Relaxed structures: Fm-3m Pd(111) on Fm-3m Al(111)

1 cell of Pd(111) on 1 of Al(111), with [1-10] along [10-1]; the film is strained by +2.1% and +2.1% in the plane and −1.8% along its normal. The learned potential PET-MAD placed the film on the substrate, for up to three pairs of terminations. DFT then relaxed up to 6 Å on each side of the interface, with the rest of the substrate held and the rest of the film rigid, and the same atoms of each slab alone.

The interface (Al6Pd6), relaxed in r2SCAN+rVV10:
12
Lattice="2.8127 0 0 -1.4063 2.4359 0 0 0 38.4" pbc="T T F"
Al 1.405 0.803 7.006
Al 0.002 1.62 9.324
Al 0 0 11.621
Al 1.406 0.812 13.917
Al -0.01 1.633 16.213
Al -0.007 0.013 18.492
Pd 1.401 0.824 20.397
Pd 2.802 0.017 22.668
Pd -0.011 1.641 24.873
Pd 1.402 0.824 27.064
Pd -0.004 0.011 29.245
Pd -0.002 1.637 31.453

The strained slab of Fm-3m Pd(111) alone (Pd6), relaxed in r2SCAN+rVV10:
6
Lattice="2.8127 0 0 -1.4063 2.4359 0 0 0 24" pbc="T T F"
Pd 1.412 0.816 6.522
Pd 0 0.013 8.73
Pd -0.001 1.638 10.908
Pd 1.407 0.824 13.088
Pd 0.002 0.01 15.27
Pd 0.003 1.636 17.478
